Relaxed structures: Fm-3m TiN(100) on Fm-3m Be2C(111)

7 cells of TiN(100) on 8 of Be2C(111), with [011] along [10-1]; the film is strained by +2.2% and +1.1% in the plane and −0.4% along its normal. The learned potential PET-MAD placed the film on the substrate, for up to three pairs of terminations. DFT then relaxed up to 6 Å on each side of the interface, with the rest of the substrate held and the rest of the film rigid, and the same atoms of each slab alone.

The interface (128 Be, 64 C, 42 N and 42 Ti atoms), relaxed in r2SCAN+rVV10:
276
Lattice="3.0583 0 0 0 21.1884 0 0 0 44.8" pbc="T T F"
Be 1.53 0.885 6.885
Be 0 3.534 6.885
Be 1.53 6.182 6.885
Be 0 8.831 6.885
Be 1.53 11.479 6.885
Be 0 14.128 6.885
Be 1.53 16.776 6.885
Be 0 19.425 6.885
C 0.001 1.767 7.358
C 1.531 4.415 7.358
C 0.001 7.064 7.358
C 1.531 9.712 7.358
C 0.001 12.361 7.358
C 1.531 15.009 7.358
C 0.001 17.658 7.358
C 1.531 20.306 7.358
Be 0.001 0.002 7.979
Be 1.53 2.65 7.979
Be 0.001 5.299 7.979
Be 1.53 7.947 7.979
Be 0.001 10.596 7.979
Be 1.53 13.244 7.979
Be 0.001 15.893 7.979
Be 1.53 18.541 7.979
Be 0.001 1.767 9.234
Be 1.53 4.415 9.234
Be 0.001 7.064 9.234
Be 1.53 9.712 9.234
Be 0.001 12.361 9.234
Be 1.53 15.009 9.234
Be 0.001 17.658 9.234
Be 1.53 20.307 9.234
C 0 0.001 9.87
C 1.529 2.649 9.87
C 0 5.298 9.87
C 1.529 7.946 9.87
C 0 10.595 9.87
C 1.529 13.243 9.87
C 0 15.892 9.87
C 1.529 18.54 9.87
Be 1.53 0.883 10.479
Be 0 3.532 10.479
Be 1.53 6.181 10.479
Be 0 8.829 10.479
Be 1.53 11.478 10.479
Be 0 14.126 10.479
Be 1.53 16.775 10.479
Be 0 19.423 10.479
Be 0 0 11.721
Be 1.529 2.649 11.721
Be 0 5.297 11.721
Be 1.529 7.946 11.721
Be 0 10.594 11.721
Be 1.529 13.243 11.721
Be 0 15.891 11.721
Be 1.529 18.54 11.721
C 1.529 0.883 12.346
C 0 3.531 12.346
C 1.529 6.18 12.346
C 0 8.829 12.346
C 1.529 11.477 12.346
C 0 14.126 12.346
C 1.529 16.774 12.346
C 0 19.423 12.346
Be 0 1.766 12.97
Be 1.529 4.414 12.97
Be 0 7.063 12.97
Be 1.529 9.711 12.97
Be 0 12.36 12.97
Be 1.529 15.009 12.97
Be 0 17.657 12.97
Be 1.529 20.306 12.97
Be 1.529 0.883 14.218
Be 0 3.531 14.218
Be 1.529 6.18 14.218
Be 0 8.829 14.218
Be 1.529 11.477 14.218
Be 0 14.126 14.218
Be 1.529 16.774 14.218
Be 0 19.423 14.218
C 0 1.766 14.843
C 1.529 4.414 14.843
C 0 7.063 14.843
C 1.529 9.711 14.843
C 0 12.36 14.843
C 1.529 15.009 14.843
C 0 17.657 14.843
C 1.529 20.306 14.843
Be 0 0 15.467
Be 1.529 2.649 15.467
Be 0 5.297 15.467
Be 1.529 7.946 15.467
Be 0 10.594 15.467
Be 1.529 13.243 15.467
Be 0 15.891 15.467
Be 1.529 18.54 15.467
Be 0 1.766 16.715
Be 1.529 4.414 16.715
Be 0 7.063 16.715
Be 1.529 9.711 16.715
Be 0 12.36 16.715
Be 1.529 15.009 16.715
Be 0 17.657 16.715
Be 1.529 20.306 16.715
C 0 0 17.34
C 1.529 2.649 17.34
C 0 5.297 17.34
C 1.529 7.946 17.34
C 0 10.594 17.34
C 1.529 13.243 17.34
C 0 15.891 17.34
C 1.529 18.54 17.34
Be 1.529 0.883 17.964
Be 0 3.531 17.964
Be 1.529 6.18 17.964
Be 0 8.829 17.964
Be 1.529 11.477 17.964
Be 0 14.126 17.964
Be 1.529 16.774 17.964
Be 0 19.423 17.964
Be 0 0 19.213
Be 1.529 2.649 19.213
Be 0 5.297 19.213
Be 1.529 7.946 19.213
Be 0 10.594 19.213
Be 1.529 13.243 19.213
Be 0 15.891 19.213
Be 1.529 18.54 19.213
C 1.529 0.883 19.837
C 0 3.531 19.837
C 1.529 6.18 19.837
C 0 8.829 19.837
C 1.529 11.477 19.837
C 0 14.126 19.837
C 1.529 16.774 19.837
C 0 19.423 19.837
Be 0 1.766 20.461
Be 1.529 4.414 20.461
Be 0 7.063 20.461
Be 1.529 9.711 20.461
Be 0 12.36 20.461
Be 1.529 15.009 20.461
Be 0 17.657 20.461
Be 1.529 20.306 20.461
Be 1.531 0.895 21.635
Be 3.054 3.536 21.676
Be 1.534 6.161 21.747
Be 1.534 16.77 21.708
Be 0.005 19.425 21.653
Be 3.053 8.817 21.785
Be 1.534 11.482 21.786
Be 3.053 14.13 21.761
C 3.05 1.759 22.239
C 1.536 20.311 22.246
C 1.539 4.389 22.319
C 0.005 17.675 22.321
C 3.047 7.029 22.392
C 1.538 9.701 22.415
C 3.051 12.379 22.413
C 1.534 15.04 22.388
Be 0.007 0.02 22.813
Be 1.511 2.635 22.862
Be 1.539 18.573 22.882
Be 0.022 5.226 22.994
Be 1.505 7.889 23.044
Be 1.511 13.283 23.043
Be 0.01 15.927 22.984
Be 0.021 10.589 23.054
Be 1.511 20.344 24.047
Be 3.058 1.747 24.051
Be 0.085 17.708 24.176
Be 1.515 4.272 24.255
Be 0.018 6.957 24.34
Be 1.481 15.142 24.327
Be 1.5 9.694 24.354
Be 0.037 12.434 24.35
C 0.029 0.033 24.645
C 1.468 2.531 24.689
C 1.497 18.692 24.765
C 0.076 5.117 24.901
C 0.064 16.058 24.938
C 1.445 7.831 24.966
C 0.082 10.588 24.985
C 1.452 13.343 24.973
Be 1.572 0.857 25.081
Be 2.998 19.558 25.138
Be 2.902 3.221 25.482
Be 1.686 5.955 25.547
Be 1.757 17.103 25.543
Be 2.879 8.74 25.592
Be 1.715 11.548 25.597
Be 2.864 14.341 25.582
N 2.453 2.812 27.323
N 2.226 5.85 27.39
N 2.357 8.805 27.405
N 2.228 11.732 27.402
N 2.337 14.667 27.391
N 2.195 17.667 27.358
N 2.283 20.822 27.443
Ti 0.645 1.116 27.496
Ti 0.657 4.415 27.501
Ti 0.874 7.362 27.522
Ti 0.626 10.304 27.515
Ti 0.906 13.232 27.522
Ti 0.551 16.211 27.498
Ti 0.906 19.296 27.507
N 0.757 1.193 29.482
Ti 2.31 2.744 29.477
N 0.76 4.254 29.503
Ti 2.28 5.768 29.539
N 0.763 7.279 29.536
N 0.759 10.269 29.543
N 0.758 13.259 29.541
Ti 2.288 14.768 29.538
N 0.738 16.267 29.523
Ti 2.256 17.749 29.511
N 0.754 19.309 29.508
Ti 2.285 20.849 29.523
Ti 2.299 8.79 29.559
Ti 2.278 11.744 29.555
Ti 0.756 1.188 31.569
N 2.286 2.702 31.604
Ti 0.756 4.216 31.58
N 2.288 5.732 31.635
Ti 0.765 7.242 31.605
N 2.288 8.756 31.644
Ti 0.751 10.267 31.612
N 2.286 11.775 31.645
Ti 0.763 13.286 31.609
N 2.284 14.794 31.637
Ti 0.742 16.3 31.593
N 2.281 17.82 31.622
Ti 0.762 19.336 31.581
N 2.288 20.853 31.628
N 0.759 1.18 33.694
Ti 2.285 2.695 33.72
N 0.759 4.207 33.694
Ti 2.285 5.721 33.72
N 0.759 7.234 33.694
Ti 2.285 8.748 33.72
N 0.759 10.261 33.694
Ti 2.285 11.775 33.72
N 0.759 13.288 33.694
Ti 2.285 14.802 33.72
N 0.759 16.315 33.694
Ti 2.285 17.829 33.72
N 0.759 19.342 33.694
Ti 2.285 20.856 33.72
Ti 0.757 1.179 35.791
N 2.288 2.693 35.811
Ti 0.757 4.206 35.791
N 2.288 5.72 35.811
Ti 0.757 7.233 35.791
N 2.288 8.747 35.811
Ti 0.757 10.26 35.791
N 2.288 11.774 35.811
Ti 0.757 13.287 35.791
N 2.288 14.801 35.811
Ti 0.757 16.314 35.791
N 2.288 17.828 35.811
Ti 0.757 19.341 35.791
N 2.288 20.855 35.811
Ti 2.288 2.692 37.775
Ti 2.288 5.719 37.775
Ti 2.288 8.746 37.775
Ti 2.288 11.773 37.775
Ti 2.288 14.8 37.775
Ti 2.288 17.827 37.775
Ti 2.288 20.854 37.775
N 0.761 1.181 37.941
N 0.761 4.208 37.941
N 0.761 7.235 37.941
N 0.761 10.262 37.941
N 0.761 13.289 37.941
N 0.761 16.316 37.941
N 0.761 19.342 37.941

The strained slab of Fm-3m TiN(100) alone (42 N and 42 Ti atoms), relaxed in r2SCAN+rVV10:
84
Lattice="3.0583 0 0 0 21.1884 0 0 0 24" pbc="T T F"
N 2.299 2.689 6.73
N 2.299 5.716 6.731
N 2.299 8.743 6.73
N 2.299 11.77 6.731
N 2.299 14.797 6.73
N 2.299 17.824 6.731
N 2.299 20.851 6.731
Ti 0.77 1.175 6.888
Ti 0.77 4.202 6.888
Ti 0.769 7.229 6.888
Ti 0.77 10.256 6.888
Ti 0.769 13.283 6.888
Ti 0.77 16.31 6.888
Ti 0.769 19.337 6.888
N 0.77 1.176 8.849
N 0.77 4.203 8.849
N 0.77 7.229 8.849
N 0.77 10.256 8.849
N 0.77 13.283 8.849
N 0.77 16.31 8.848
N 0.77 19.337 8.849
Ti 2.299 2.69 8.889
Ti 2.299 5.716 8.889
Ti 2.299 8.743 8.889
Ti 2.299 11.77 8.889
Ti 2.299 14.796 8.889
Ti 2.299 17.824 8.889
Ti 2.299 20.85 8.889
Ti 0.77 1.176 10.938
Ti 0.77 4.202 10.938
Ti 0.77 7.23 10.938
Ti 0.77 10.256 10.938
Ti 0.77 13.284 10.938
Ti 0.77 16.31 10.938
Ti 0.77 19.337 10.938
N 2.299 2.689 10.981
N 2.299 5.716 10.981
N 2.299 8.743 10.981
N 2.299 11.77 10.981
N 2.299 14.797 10.981
N 2.299 17.823 10.981
N 2.299 20.85 10.981
N 0.771 1.176 13.038
N 0.771 4.203 13.038
N 0.771 7.229 13.038
N 0.771 10.256 13.038
N 0.771 13.283 13.038
N 0.771 16.31 13.038
N 0.771 19.337 13.038
Ti 2.298 2.69 13.064
Ti 2.298 5.717 13.064
Ti 2.298 8.744 13.064
Ti 2.298 11.771 13.064
Ti 2.298 14.798 13.064
Ti 2.298 17.825 13.064
Ti 2.298 20.851 13.064
Ti 0.77 1.175 15.135
Ti 0.77 4.202 15.135
Ti 0.77 7.229 15.135
Ti 0.77 10.255 15.135
Ti 0.77 13.283 15.135
Ti 0.77 16.309 15.135
Ti 0.77 19.336 15.135
N 2.301 2.689 15.155
N 2.301 5.716 15.155
N 2.301 8.743 15.155
N 2.301 11.769 15.155
N 2.301 14.796 15.155
N 2.301 17.823 15.155
N 2.301 20.85 15.155
Ti 2.301 2.688 17.119
Ti 2.301 5.715 17.119
Ti 2.301 8.742 17.119
Ti 2.301 11.768 17.119
Ti 2.301 14.795 17.119
Ti 2.301 17.822 17.119
Ti 2.301 20.849 17.119
N 0.774 1.176 17.285
N 0.774 4.203 17.285
N 0.774 7.23 17.285
N 0.774 10.257 17.285
N 0.774 13.284 17.285
N 0.774 16.311 17.285
N 0.774 19.338 17.285
